Relaxed structures from a DFT study of a Si dangling bond (backed by three Si) near the interface of Si2N2O on Si(001)

They can include metastable forms and reference structures, such as a clean host or a free molecule. Learned potentials proposed many of the starting structures, and made any amorphous part.

A periodic cell (H7N50O25Si161, net moment 1 μB), relaxed in HSE06:
243
Lattice="11.5491 0 0 0 11.5491 0 -0.0578 0.2343 28.0609" pbc="T T T"
O 7.352 7.499 0.114
N 11.321 0.233 0.167
N 3.503 3.321 0.368
Si 9.498 3.909 0.728
Si 6.54 11.499 0.673
Si 1.374 0.33 0.892
Si 5.097 3.691 0.938
Si 5.882 7.636 0.865
Si 1.347 7.758 0.891
Si 9.697 0.101 0.977
Si 10.463 7.778 1.026
Si 2.078 4.013 1.141
Si 1.876 9.799 2.029
Si 5.815 1.808 2.123
Si 9.604 5.857 2.1
Si 5.948 9.652 2.093
Si 5.575 5.712 2.189
Si 9.733 9.665 2.231
Si 9.528 2.058 2.253
Si 1.669 2.08 2.413
Si 1.908 5.977 2.357
Si 3.881 9.754 3.369
Si 3.802 1.912 3.487
Si 7.628 5.809 3.457
Si 7.627 1.988 3.598
Si 11.466 5.774 3.597
Si 7.772 9.615 3.564
Si 0.072 9.729 3.599
Si 11.358 2.037 3.745
Si 3.812 5.93 3.687
Si 3.826 3.88 4.865
Si 7.665 3.934 4.904
Si 7.673 7.703 4.913
Si 11.522 7.759 4.913
Si 3.855 7.897 4.912
Si 3.817 11.588 4.883
Si 7.693 11.576 4.909
Si 11.502 0.064 5.002
Si 11.473 3.942 5.05
Si 5.734 3.934 6.25
Si 1.915 0.065 6.291
Si 5.749 0.056 6.251
Si 1.924 3.891 6.271
Si 9.539 3.934 6.338
Si 9.596 7.747 6.296
Si 1.913 7.784 6.269
Si 5.758 7.801 6.297
Si 9.573 11.59 6.331
Si 1.915 1.991 7.648
Si 5.753 2.005 7.606
Si 1.933 5.825 7.609
Si 5.728 5.84 7.635
Si 9.576 1.991 7.663
Si 9.581 5.839 7.69
Si 1.891 9.695 7.654
Si 5.755 9.722 7.662
Si 9.571 9.673 7.683
Si 3.84 2.019 8.991
Si 7.65 2.003 9.01
Si 11.524 1.998 8.994
Si 0.006 5.799 8.98
Si 3.816 5.816 9.012
Si 7.643 5.832 9.026
Si 3.822 9.714 9.018
Si 11.523 9.689 9.019
Si 7.652 9.719 9.052
Si 0.001 7.72 10.32
Si 3.82 7.754 10.329
Si -0.022 0.092 10.362
Si 3.832 0.124 10.365
Si 7.655 0.117 10.406
Si -0.01 3.897 10.396
Si 3.812 3.902 10.413
Si 7.656 3.9 10.411
Si 7.639 7.763 10.357
Si 9.61 7.727 11.634
Si 9.61 0.105 11.726
Si 1.908 0.163 11.721
Si 5.715 7.727 11.706
Si 1.913 7.758 11.692
Si 5.723 0.128 11.772
Si 1.89 3.897 11.813
Si 5.729 3.881 11.789
Si 9.608 3.892 11.761
Si 9.624 9.654 12.945
Si 1.904 9.741 12.952
Si 5.693 9.677 12.986
Si 5.742 5.817 13.111
Si 1.919 5.871 13.113
Si 9.572 5.859 13.056
Si 9.654 1.98 13.176
Si 1.885 1.995 13.26
Si 5.716 2.01 13.253
Si 7.667 9.545 14.202
Si 3.77 9.697 14.339
Si -0.001 9.826 14.278
Si 11.49 5.993 14.388
Si 7.73 1.942 14.525
Si 3.849 5.802 14.507
Si 7.672 5.781 14.464
Si 3.786 1.984 14.706
Si 11.513 2.038 14.69
Si 7.657 11.368 15.592
Si 3.774 7.804 15.721
Si 7.598 7.754 15.73
Si -0.023 7.999 15.667
Si -0.002 4.191 15.847
Si 7.814 3.896 15.897
Si 3.795 11.438 15.909
Si 11.438 11.491 15.942
Si 3.805 4.003 16.081
Si 9.553 8.229 16.909
Si 5.845 10.689 16.895
Si 1.851 7.866 17.085
Si 5.651 8.174 17.059
Si 5.896 3.667 17.228
Si 9.364 11.121 17.165
Si 9.728 4.431 17.31
Si 1.797 4.643 17.325
Si 1.829 11.101 17.263
O 9.289 1.004 18.006
N 1.687 6.303 18.028
N 1.906 9.444 17.983
N 9.104 9.594 18.048
N 6.088 2.193 18.261
H 10.047 3.359 18.273
O 5.328 7.257 18.422
O 1.498 3.497 18.481
Si 9.772 6.591 18.462
N 1.941 0.656 18.608
N 6.307 4.687 18.624
Si 6.158 0.497 18.726
N 8.266 7.164 19.092
Si 1.734 2.205 19.42
Si 5.504 5.973 19.421
Si 8.851 1.46 19.487
Si 6.643 3.259 19.506
Si 8.307 8.857 19.476
N 11.025 7.045 19.642
N 4.864 11.215 19.605
Si 3.321 0.342 19.712
Si 1.12 6.555 19.682
Si 1.664 9.451 19.688
N 7.498 0.484 19.876
H 7.91 6.685 19.912
O 6.825 9.397 19.93
N 3.374 2.05 19.965
N 8.245 3.018 19.966
N 4.111 5.13 19.995
O 0.09 9.651 20.036
N 2.114 7.906 20.34
O 10.124 1.173 20.443
N 2.533 10.623 20.61
Si 4.121 3.413 20.659
Si 10.852 8.399 20.72
O 5.711 3.118 20.842
N 1.347 5.312 20.784
O 6.265 6.474 20.83
Si 5.523 10.018 20.751
N 0.81 2.49 20.932
N 9.236 8.798 20.939
Si 3.004 5.473 21.24
N 4.738 8.597 21.434
Si 7.497 0.341 21.592
Si 10.848 2.069 21.588
Si 8.438 3.263 21.68
O 10.047 3.494 21.782
Si 1.346 3.898 21.786
Si 3.088 8.133 21.803
N 3.062 3.879 21.876
N 6.03 11.143 21.992
H 7.7 4.436 22.131
Si 5.912 7.453 22.107
O -0.031 8.184 22.188
Si 2.426 10.776 22.284
N 8.714 10.98 22.34
N 8.045 1.77 22.486
N 3.082 6.583 22.509
Si 8.69 9.297 22.48
N 7.175 8.477 22.739
O 3.616 11.722 22.736
O 1.085 11.433 22.841
N 2.591 9.253 22.986
Si 5.136 0.327 23.226
N 10.757 1.422 23.208
Si 9.144 0.719 23.405
N 5.165 2.037 23.392
H 6.039 2.541 23.416
N 0.8 4.258 23.431
N 5.396 6.399 23.48
H 6.791 8.817 23.62
Si 11.098 8.077 23.749
Si 0.815 1.091 23.887
O 7.963 6.076 23.907
N 9.735 9.131 23.916
N 2.193 2.138 23.962
Si 3.785 5.977 23.989
N 10.536 6.505 23.96
Si 3.864 2.61 24.302
N 3.491 4.322 24.442
Si 11.315 5.098 24.419
Si 6.536 5.984 24.634
Si 2.192 9.354 24.642
Si 1.884 3.695 24.68
N 0.879 8.212 24.845
N 5.412 11.36 24.822
Si 9.224 5.965 24.867
H 1.766 10.69 24.938
N 8.534 11.578 24.906
N 9.875 4.369 25.038
H 5.197 10.424 25.133
O 6.546 4.489 25.254
Si 9.213 10.045 25.282
O 0.56 0.712 25.446
N 3.213 6.799 25.399
O 3.444 9.304 25.745
O 6.459 7.127 25.794
N 0.704 5.507 25.853
Si 1.518 6.976 25.863
N 4.122 2.079 25.97
Si 5.42 0.986 26.068
N 6.866 1.964 26.14
O 8.094 9.209 26.126
N 9.795 1.747 26.327
N 1.632 3.23 26.342
O 8.957 6.731 26.281
O 10.416 10.494 26.287
Si 8.259 0.99 26.369
Si 10.975 0.482 26.541
Si 9.765 3.44 26.457
Si 6.879 3.626 26.61
Si 7.716 7.727 26.624
Si 3.543 7.949 26.65
Si 2.939 2.427 27.15
Si 0.802 4.413 27.258
N 8.374 3.886 27.374
N 1.983 7.66 27.385
O 5.448 11.68 27.462
O 5.792 4.217 27.606
N 10.79 3.994 27.704
O 4.706 8.018 27.732
O 2.402 1.01 27.795
N 8.138 0.301 28.003

A periodic cell (H7N50O25Si161, charge -1), relaxed in HSE06:
243
Lattice="11.5491 0 0 0 11.5491 0 -0.0578 0.2343 28.0609" pbc="T T T"
O 7.315 7.468 0.107
N 11.33 0.231 0.175
N 3.505 3.319 0.384
Si 9.502 3.948 0.743
Si 10.365 7.8 0.714
Si 6.547 11.493 0.681
Si 1.382 0.313 0.905
Si 5.86 7.631 0.867
Si 1.247 7.751 0.887
Si 9.704 0.071 1.001
Si 5.099 3.692 0.955
Si 2.081 4.019 1.159
Si 1.872 9.774 2.025
Si 5.822 1.805 2.132
Si 9.639 5.951 2.052
Si 5.958 9.645 2.102
Si 9.54 2.06 2.24
Si 5.579 5.713 2.204
Si 9.769 9.585 2.181
Si 1.668 2.076 2.416
Si 1.904 5.997 2.354
Si 7.666 5.814 3.43
Si 3.879 9.753 3.363
Si 3.804 1.911 3.491
Si 7.814 9.61 3.539
Si 7.645 1.989 3.596
Si 11.456 5.77 3.577
Si 0.063 9.731 3.585
Si 11.358 2.035 3.749
Si 3.804 5.924 3.688
Si 3.831 3.879 4.87
Si 7.676 3.944 4.889
Si 7.682 7.704 4.897
Si 11.527 7.756 4.893
Si 3.859 7.896 4.908
Si 3.825 11.583 4.883
Si 7.707 11.568 4.895
Si 11.513 0.056 4.997
Si 11.483 3.949 5.042
Si 5.763 0.055 6.242
Si 5.747 3.934 6.243
Si 1.921 0.066 6.291
Si 1.928 3.886 6.272
Si 9.547 3.933 6.33
Si 9.604 7.746 6.284
Si 1.912 7.784 6.259
Si 5.768 7.801 6.286
Si 9.583 11.59 6.326
Si 1.926 1.99 7.649
Si 5.765 2.004 7.601
Si 1.938 5.826 7.603
Si 5.735 5.841 7.628
Si 1.896 9.693 7.649
Si 9.581 1.991 7.658
Si 9.586 5.839 7.682
Si 5.762 9.721 7.655
Si 9.577 9.67 7.676
Si -0.019 1.998 8.99
Si 3.851 2.019 8.989
Si 7.658 2.003 9.009
Si 0.01 5.799 8.976
Si 3.822 5.818 9.006
Si 7.649 5.832 9.021
Si 3.829 9.714 9.012
Si 7.658 9.719 9.047
Si 11.528 9.689 9.015
Si 0.005 7.72 10.318
Si 3.826 7.755 10.326
Si -0.018 0.092 10.359
Si 3.838 0.124 10.362
Si 7.66 0.115 10.404
Si -0.005 3.897 10.392
Si 3.819 3.904 10.41
Si 7.661 3.9 10.408
Si 7.644 7.763 10.354
Si 9.614 7.728 11.633
Si 9.614 0.104 11.725
Si 1.913 0.163 11.719
Si 5.72 7.727 11.704
Si 1.918 7.758 11.69
Si 5.727 0.127 11.771
Si 1.895 3.898 11.811
Si 5.734 3.882 11.789
Si 9.613 3.893 11.76
Si 9.627 9.654 12.947
Si 1.907 9.742 12.952
Si 5.696 9.677 12.987
Si 5.746 5.819 13.111
Si 1.922 5.872 13.112
Si 9.575 5.86 13.056
Si 9.656 1.981 13.176
Si 1.889 1.996 13.259
Si 5.719 2.011 13.253
Si 7.669 9.546 14.205
Si 3.773 9.697 14.34
Si 0.002 9.826 14.28
Si 11.493 5.995 14.389
Si 7.732 1.943 14.526
Si 3.851 5.804 14.508
Si 7.675 5.783 14.465
Si 3.788 1.985 14.707
Si 11.516 2.039 14.691
Si 7.657 11.369 15.595
Si 3.773 7.806 15.724
Si 7.599 7.755 15.731
Si -0.022 8.001 15.671
Si -0.001 4.193 15.85
Si 7.814 3.897 15.899
Si 3.796 11.439 15.912
Si 11.44 11.492 15.945
Si 3.806 4.005 16.083
Si 9.552 8.23 16.913
Si 5.846 10.69 16.901
Si 1.851 7.867 17.09
Si 5.652 8.174 17.061
Si 5.896 3.668 17.232
Si 9.364 11.121 17.168
Si 9.728 4.434 17.312
Si 1.798 4.646 17.329
Si 1.83 11.103 17.268
O 9.289 1.002 18.011
N 1.687 6.305 18.033
N 1.906 9.445 17.989
N 9.101 9.595 18.052
N 6.087 2.193 18.263
H 10.048 3.361 18.275
O 5.329 7.255 18.423
O 1.499 3.496 18.481
Si 9.77 6.593 18.467
N 1.941 0.657 18.613
N 6.308 4.688 18.628
Si 6.157 0.496 18.733
N 8.264 7.166 19.097
Si 1.733 2.207 19.425
Si 5.503 5.974 19.428
Si 8.851 1.457 19.493
Si 6.644 3.258 19.508
Si 8.303 8.86 19.483
N 11.023 7.044 19.646
N 4.861 11.215 19.61
Si 3.319 0.342 19.721
Si 1.119 6.555 19.69
Si 1.662 9.453 19.695
N 7.496 0.483 19.882
H 7.907 6.688 19.918
O 6.821 9.398 19.939
N 3.375 2.052 19.968
N 8.245 3.015 19.965
N 4.111 5.131 19.999
O 0.086 9.65 20.037
N 2.111 7.908 20.345
O 10.126 1.172 20.447
N 2.528 10.626 20.618
Si 4.122 3.414 20.665
Si 10.848 8.399 20.725
O 5.712 3.117 20.843
N 1.349 5.308 20.784
O 6.261 6.481 20.833
Si 5.519 10.023 20.764
N 0.81 2.49 20.933
N 9.232 8.804 20.942
Si 3.004 5.474 21.247
N 4.732 8.601 21.441
Si 7.496 0.343 21.601
Si 10.849 2.068 21.595
Si 8.437 3.261 21.682
O 10.046 3.494 21.778
Si 1.349 3.893 21.794
Si 3.081 8.137 21.813
N 3.066 3.88 21.88
N 6.026 11.151 21.998
H 7.697 4.437 22.119
Si 5.906 7.455 22.118
O -0.038 8.179 22.19
Si 2.422 10.781 22.296
N 8.714 10.983 22.344
N 8.044 1.772 22.49
N 3.076 6.586 22.512
Si 8.687 9.3 22.488
N 7.175 8.474 22.747
O 3.616 11.727 22.734
O 1.087 11.455 22.844
N 2.58 9.257 22.995
Si 5.131 0.34 23.236
N 10.754 1.426 23.213
Si 9.142 0.72 23.418
N 5.152 2.051 23.398
N 0.797 4.251 23.422
H 6.029 2.548 23.451
N 5.387 6.406 23.484
H 6.828 8.756 23.662
Si 11.082 8.062 23.752
Si 0.817 1.108 23.901
O 7.942 6.041 23.866
N 10.518 6.487 23.944
N 9.73 9.129 23.917
N 2.187 2.16 23.973
Si 3.779 5.989 24.002
Si 3.851 2.622 24.319
Si 11.302 5.083 24.405
N 3.484 4.336 24.454
Si 6.533 5.996 24.639
Si 1.873 3.725 24.711
Si 2.163 9.344 24.653
Si 9.199 5.93 24.833
N 0.863 8.188 24.839
N 5.41 11.372 24.827
H 1.701 10.671 24.932
N 8.529 11.579 24.912
N 9.87 4.346 25.023
H 5.231 10.428 25.136
O 6.537 4.505 25.271
Si 9.218 10.045 25.293
N 3.205 6.817 25.399
O 0.567 0.732 25.457
N 0.738 5.462 25.815
O 6.471 7.162 25.77
O 3.401 9.319 25.767
Si 1.507 6.963 25.869
N 4.124 2.085 25.98
Si 5.424 0.995 26.078
N 6.87 1.972 26.143
O 8.099 9.204 26.122
O 8.918 6.673 26.242
N 9.797 1.75 26.332
O 10.432 10.51 26.268
Si 8.262 0.993 26.383
N 1.638 3.215 26.364
Si 9.761 3.443 26.467
Si 10.982 0.492 26.555
Si 6.882 3.634 26.623
Si 7.74 7.721 26.637
Si 3.51 7.958 26.67
Si 2.944 2.42 27.172
Si 0.807 4.404 27.271
N 8.376 3.891 27.381
N 1.959 7.637 27.393
O 5.454 11.684 27.467
O 5.791 4.215 27.619
N 10.788 4.013 27.7
O 4.684 8.028 27.736
O 2.417 0.998 27.811
N 8.141 0.299 28.009

A periodic cell (H15N100O50Si322, charge +1), relaxed in HSE06:
487
Lattice="11.5491 11.5491 0 -11.5491 11.5491 0 -0.0578 0.2343 28.0609" pbc="T T T"
O -4.206 7.487 0.092
O 7.371 7.521 0.127
N -0.224 0.231 0.167
N -0.226 11.777 0.165
N -8.043 14.873 0.368
N 3.505 14.873 0.368
Si -2.046 3.917 0.723
Si -5.006 11.496 0.67
Si 6.537 11.507 0.678
Si -2.041 15.42 0.725
Si -5.663 7.629 0.859
Si 5.889 7.642 0.867
Si 1.36 7.761 0.908
Si -10.172 11.894 0.889
Si 1.377 11.878 0.889
Si -6.449 15.238 0.938
Si 5.1 15.241 0.939
Si 1.432 19.313 0.902
Si -1.076 7.804 1.008
Si -1.847 11.641 0.975
Si 9.704 11.688 0.962
Si 2.082 4.02 1.139
Si 2.08 15.556 1.137
Si -1.007 19.319 1.35
Si -9.645 9.816 2.033
Si 1.886 9.805 2.041
Si -1.929 5.868 2.095
Si -5.586 9.647 2.089
Si 5.937 9.659 2.095
Si -5.737 13.354 2.121
Si 5.811 13.36 2.126
Si -1.984 17.353 2.139
Si 5.572 5.713 2.187
Si 5.589 17.26 2.191
Si -2.025 2.074 2.264
Si -1.796 9.676 2.257
Si 9.691 9.718 2.273
Si -2.026 13.592 2.264
Si 1.676 2.088 2.415
Si 1.915 5.978 2.368
Si 1.673 13.627 2.414
Si 1.932 17.514 2.364
Si -7.644 9.756 3.378
Si 3.881 9.762 3.382
Si -3.908 5.814 3.456
Si -7.744 13.463 3.49
Si 3.803 13.462 3.492
Si -3.954 17.355 3.49
Si -0.078 5.774 3.604
Si -3.769 9.617 3.57
Si 7.733 9.624 3.596
Si 0.087 9.746 3.62
Si -3.93 13.535 3.602
Si 7.621 13.544 3.603
Si -0.061 17.347 3.611
Si 0.099 21.261 3.605
Si -0.188 2.047 3.742
Si 3.817 5.932 3.695
Si -0.188 13.584 3.744
Si 3.834 17.483 3.696
Si -3.881 3.942 4.907
Si 3.826 3.881 4.869
Si -3.871 7.706 4.917
Si -0.021 7.764 4.92
Si -7.686 7.901 4.919
Si 3.856 7.9 4.918
Si -7.727 11.591 4.885
Si -3.857 11.576 4.915
Si 3.817 11.594 4.893
Si 7.682 11.593 4.927
Si 3.829 15.43 4.867
Si -3.893 15.472 4.921
Si -3.882 19.255 4.932
Si -0.017 19.315 4.947
Si -0.043 11.62 5.019
Si 11.49 11.622 4.997
Si -0.077 3.948 5.056
Si -0.087 15.487 5.053
Si -2.011 3.938 6.343
Si 1.924 3.893 6.273
Si -5.783 7.803 6.303
Si -1.95 7.75 6.3
Si 1.916 7.785 6.276
Si 5.751 7.804 6.312
Si -9.637 11.606 6.284
Si -5.799 11.607 6.258
Si -1.977 11.594 6.337
Si 1.916 11.62 6.302
Si 5.741 11.613 6.266
Si 9.568 11.591 6.337
Si 1.924 15.45 6.268
Si -5.823 15.482 6.262
Si -2.017 15.489 6.346
Si 5.737 15.488 6.252
Si -1.958 19.3 6.309
Si 1.93 19.335 6.286
Si 1.909 1.989 7.644
Si 1.933 5.826 7.614
Si 5.726 5.84 7.645
Si -5.798 13.552 7.615
Si 5.752 13.563 7.614
Si 1.935 17.374 7.619
Si 5.73 17.392 7.64
Si -1.967 5.843 7.693
Si -5.792 9.723 7.668
Si -1.977 9.675 7.688
Si 1.892 9.698 7.66
Si 5.753 9.726 7.672
Si 9.571 9.678 7.693
Si -1.972 13.542 7.669
Si 1.911 13.548 7.651
Si 9.578 13.545 7.667
Si -1.969 17.39 7.699
Si 1.892 21.249 7.663
Si -0.024 1.999 8.997
Si -3.904 5.835 9.029
Si 0.005 5.8 8.984
Si 3.814 5.818 9.018
Si -7.724 9.718 9.023
Si -0.026 9.691 9.023
Si 3.82 9.717 9.024
Si -7.715 13.565 8.991
Si -3.899 13.555 9.014
Si -0.025 13.551 9
Si 3.838 13.577 8.994
Si 7.652 13.554 9.013
Si 0.006 17.35 8.987
Si -3.908 17.383 9.033
Si 3.82 17.366 9.017
Si -0.025 21.24 9.026
Si -3.895 9.721 9.056
Si 7.65 9.722 9.059
Si 0.001 7.722 10.323
Si 3.819 7.756 10.334
Si 0.001 19.271 10.325
Si 3.82 19.305 10.332
Si -0.022 0.094 10.366
Si -0.01 3.899 10.399
Si -3.908 7.765 10.36
Si 7.64 7.765 10.362
Si -0.022 11.642 10.365
Si -7.718 11.675 10.37
Si -3.892 11.668 10.408
Si 3.829 11.678 10.366
Si 7.655 11.669 10.41
Si -7.742 15.45 10.414
Si -0.011 15.448 10.402
Si -3.893 15.45 10.415
Si 3.811 15.455 10.42
Si 7.658 15.451 10.413
Si -1.938 7.728 11.635
Si -1.939 19.277 11.637
Si -5.833 7.729 11.706
Si 5.715 7.729 11.708
Si 1.913 7.759 11.695
Si -9.641 11.713 11.724
Si -1.939 11.655 11.727
Si 1.908 11.714 11.723
Si 9.609 11.655 11.728
Si 1.914 19.308 11.694
Si -1.941 3.893 11.762
Si 1.889 3.898 11.815
Si -5.825 11.679 11.772
Si 5.721 11.68 11.772
Si -5.823 15.43 11.788
Si -1.943 15.442 11.764
Si 1.889 15.448 11.817
Si 5.73 15.431 11.79
Si -1.924 9.655 12.946
Si -1.926 21.205 12.947
Si -9.646 9.742 12.953
Si -5.855 9.678 12.987
Si 1.904 9.743 12.953
Si 5.692 9.679 12.987
Si -1.976 5.86 13.057
Si 1.918 5.872 13.114
Si -5.809 17.366 13.11
Si -1.977 17.409 13.059
Si 1.918 17.421 13.115
Si 5.742 17.368 13.11
Si -1.896 1.982 13.178
Si -1.896 13.53 13.178
Si -9.664 13.545 13.262
Si 1.885 13.545 13.262
Si -5.833 13.561 13.253
Si 5.716 13.561 13.254
Si -3.881 9.545 14.202
Si 7.666 9.545 14.202
Si -7.778 9.698 14.336
Si 3.77 9.697 14.338
Si -0.001 9.828 14.277
Si -0.002 21.376 14.277
Si -0.058 5.993 14.388
Si -0.059 17.542 14.388
Si -3.877 5.781 14.462
Si 3.848 5.802 14.506
Si -3.821 13.491 14.523
Si 7.729 13.49 14.523
Si -3.879 17.329 14.462
Si 3.849 17.351 14.505
Si -0.036 2.04 14.689
Si -7.762 13.534 14.706
Si 3.786 13.533 14.705
Si -0.036 13.589 14.69
Si -3.891 11.368 15.59
Si 7.657 11.368 15.591
Si -3.947 7.753 15.727
Si 3.775 7.804 15.719
Si -0.021 8 15.664
Si -3.95 19.302 15.727
Si 3.775 19.354 15.717
Si -0.023 19.549 15.664
Si 0 4.192 15.847
Si -0.001 15.74 15.847
Si -3.738 3.894 15.894
Si -7.753 11.439 15.907
Si 3.795 11.438 15.909
Si -0.109 11.493 15.941
Si -3.738 15.444 15.895
Si -0.11 23.042 15.94
Si 3.807 4.003 16.08
Si 3.806 15.551 16.079
Si -1.993 8.228 16.905
Si -5.704 10.688 16.892
Si 5.844 10.687 16.893
Si -1.996 19.777 16.905
Si 1.853 7.865 17.082
Si -5.895 8.175 17.054
Si 5.653 8.174 17.057
Si 1.853 19.415 17.079
Si -2.182 11.124 17.161
Si 9.367 11.122 17.16
Si -5.654 15.217 17.227
Si 5.894 15.214 17.225
Si -1.822 4.431 17.306
Si 1.8 4.642 17.322
Si -9.719 11.103 17.258
Si 1.83 11.101 17.262
Si -1.823 15.98 17.307
Si 1.8 16.19 17.322
N 1.689 6.302 18.025
N 1.909 9.443 17.982
N -2.445 9.595 18.042
N 9.102 9.594 18.043
O -2.261 12.554 18.004
O 9.289 12.552 18.003
N 1.687 17.851 18.023
N 1.908 20.994 17.978
H -1.502 3.359 18.27
N -5.46 13.743 18.259
N 6.087 13.74 18.258
H -1.503 14.908 18.271
O -6.222 7.256 18.416
O 5.329 7.257 18.422
O 1.497 3.498 18.48
Si -1.775 6.59 18.457
O 1.499 15.045 18.48
Si -1.779 18.139 18.457
N -9.607 12.206 18.604
N 1.941 12.204 18.608
N -5.241 16.236 18.623
N 6.306 16.234 18.62
Si -5.389 12.046 18.722
Si 6.159 12.044 18.724
N -3.282 7.164 19.085
N -3.284 18.713 19.089
Si 1.735 2.206 19.417
Si 5.505 5.973 19.421
Si 1.734 13.754 19.418
Si 5.503 17.522 19.415
Si -3.241 8.857 19.469
Si 8.306 8.857 19.471
Si -2.698 13.009 19.485
Si 8.851 13.008 19.483
Si -4.905 14.808 19.505
Si 6.642 14.807 19.503
N -0.522 7.042 19.638
N -6.685 11.214 19.6
N 4.864 11.214 19.604
N -0.525 18.595 19.637
Si 1.122 6.553 19.679
Si 1.667 9.45 19.687
Si -8.227 11.891 19.707
Si 3.322 11.89 19.711
Si 1.118 18.104 19.675
Si 1.664 21.001 19.682
H -3.64 6.684 19.904
O -4.723 9.396 19.926
O 6.825 9.396 19.927
N -4.051 12.033 19.874
N 7.499 12.031 19.874
H -3.639 18.234 19.91
N 4.112 5.13 19.994
O 0.093 9.648 20.037
N -8.174 13.599 19.963
N 3.374 13.599 19.967
N -3.304 14.567 19.966
N 8.244 14.565 19.962
N 4.109 16.681 19.991
O 0.09 21.201 20.032
N 2.117 7.904 20.338
N 2.112 19.455 20.335
O -1.426 12.721 20.443
O 10.124 12.722 20.442
N -9.015 10.623 20.605
N 2.536 10.621 20.61
Si -0.696 8.395 20.717
Si -6.027 10.016 20.744
Si 5.523 10.017 20.748
Si -7.427 14.962 20.657
Si 4.119 14.964 20.656
Si -0.697 19.949 20.714
N 1.35 5.313 20.784
O -5.282 6.472 20.821
O -5.837 14.666 20.842
O 5.71 14.668 20.84
N 1.343 16.862 20.779
O -5.284 18.021 20.832
N 0.812 2.491 20.932
N -2.312 8.797 20.933
N 0.809 14.04 20.932
N -2.313 20.348 20.935
Si 3.007 5.472 21.241
Si 3 17.023 21.235
N -6.813 8.594 21.428
N 4.739 8.596 21.437
Si -0.7 2.071 21.583
Si -4.053 11.888 21.588
Si 7.498 11.889 21.588
Si -0.701 13.616 21.586
Si -3.111 3.263 21.674
Si -3.111 14.811 21.68
O -1.502 3.495 21.78
Si 1.347 3.9 21.784
Si 3.088 8.13 21.802
O -1.502 15.042 21.786
Si 1.343 15.45 21.781
Si 3.086 19.682 21.796
N 3.064 3.877 21.876
N 3.059 15.43 21.873
N -5.519 11.139 21.988
N 6.032 11.14 21.99
H -3.852 4.434 22.121
Si -5.637 7.45 22.097
Si 5.913 7.453 22.108
H -3.847 15.985 22.135
O -0.031 8.175 22.186
O -0.031 19.733 22.184
Si -9.121 10.777 22.277
Si 2.428 10.771 22.284
N -2.837 10.977 22.338
N 8.713 10.98 22.341
N 3.087 6.581 22.511
Si -2.86 9.294 22.473
Si 8.69 9.297 22.475
N -3.505 13.317 22.485
N 8.046 13.319 22.484
N 3.069 18.133 22.506
N -4.375 8.472 22.735
N 7.175 8.48 22.738
O -7.933 11.722 22.735
O 3.617 11.712 22.747
O -10.465 11.429 22.838
O 1.085 11.428 22.839
N 2.588 9.248 22.986
N -8.957 9.254 22.98
N -0.791 1.423 23.205
Si -6.412 11.873 23.222
Si 5.139 11.87 23.226
N -0.792 12.968 23.207
N 0.805 4.261 23.435
Si -2.406 12.265 23.4
Si 9.146 12.27 23.399
N -6.379 13.582 23.393
N 5.171 13.58 23.393
H -5.505 14.087 23.403
H 6.042 14.088 23.393
N 0.801 15.809 23.434
N -6.162 6.39 23.464
N 5.4 6.401 23.489
H -4.763 8.818 23.611
H 6.779 8.843 23.603
Si -0.453 8.07 23.745
Si -0.447 19.632 23.744
Si 0.816 1.089 23.882
O -3.601 6.051 23.872
N -1.813 9.129 23.909
Si 0.815 12.635 23.883
O -3.578 17.647 23.935
N -1.812 20.682 23.915
Si 3.787 5.976 23.992
N -1.02 6.498 23.956
N -9.352 13.681 23.964
N 2.197 13.68 23.959
Si 3.78 17.521 23.978
N -1.007 18.061 23.968
Si -7.679 14.158 24.299
Si 3.87 14.155 24.297
N 3.496 4.319 24.442
Si -0.232 5.098 24.424
N 3.493 15.866 24.437
Si -0.232 16.651 24.423
Si -5.021 5.98 24.616
Si 2.19 9.349 24.64
Si -5.01 17.532 24.642
Si 2.2 20.908 24.634
Si 1.89 3.689 24.673
Si 1.889 15.232 24.666
Si -2.342 5.939 24.835
N 0.877 8.207 24.845
N -6.135 11.359 24.82
N 5.419 11.357 24.825
N 0.883 19.771 24.844
H -9.764 10.697 24.938
H 1.762 10.684 24.94
N -3.016 11.577 24.904
N 8.542 11.581 24.907
Si -2.314 17.532 24.889
N -1.672 4.354 25.029
N -1.674 15.929 25.048
H -6.337 10.419 25.13
H 5.186 10.424 25.138
Si -2.337 10.041 25.273
Si 9.213 10.045 25.278
O -4.992 16.033 25.255
O 6.546 16.041 25.258
N 3.213 6.793 25.407
O -10.992 12.252 25.441
O 0.564 12.264 25.446
N 3.209 18.338 25.399
O -8.093 9.298 25.736
O 3.445 9.301 25.743
O -5.115 7.138 25.764
O 6.46 7.111 25.819
N 0.691 5.517 25.866
Si 1.517 6.979 25.87
N 0.685 17.074 25.871
Si 1.516 18.53 25.855
N -7.422 13.629 25.97
N 4.126 13.628 25.968
O -3.458 9.197 26.108
O 8.092 9.213 26.128
Si -6.127 12.532 26.065
Si 5.423 12.535 26.066
N -4.68 13.509 26.147
N 6.869 13.513 26.145
O -2.644 6.683 26.247
N 1.636 3.235 26.339
O -1.136 10.496 26.281
N -1.753 13.295 26.327
N 9.798 13.291 26.34
N 1.637 14.788 26.335
O -2.569 18.307 26.308
O -1.138 22.032 26.3
Si -3.287 12.533 26.366
Si 8.261 12.539 26.368
Si -1.781 3.438 26.456
Si -0.572 12.029 26.537
Si 10.975 12.023 26.536
Si -1.781 14.986 26.454
Si -3.85 7.716 26.598
Si -4.667 15.171 26.612
Si 6.882 15.178 26.611
Si -3.836 19.283 26.628
Si 3.552 19.493 26.636
Si 3.546 7.949 26.653
Si -8.605 13.982 27.145
Si 2.942 13.979 27.144
Si 0.804 4.416 27.255
Si 0.805 15.965 27.253
N -3.17 3.882 27.376
N 1.987 7.664 27.394
N -3.17 15.432 27.381
N 1.98 19.221 27.378
O -6.099 11.675 27.461
O 5.452 11.682 27.464
O -5.749 15.769 27.61
O 5.798 15.767 27.61
N -0.755 3.989 27.704
O -6.857 8.007 27.742
O 4.715 8.021 27.734
H -1.543 8.172 27.659
N -0.752 15.532 27.708
O -9.146 12.564 27.792
O 2.401 12.566 27.794
N -3.406 11.843 28.004
N 8.142 11.851 28.011
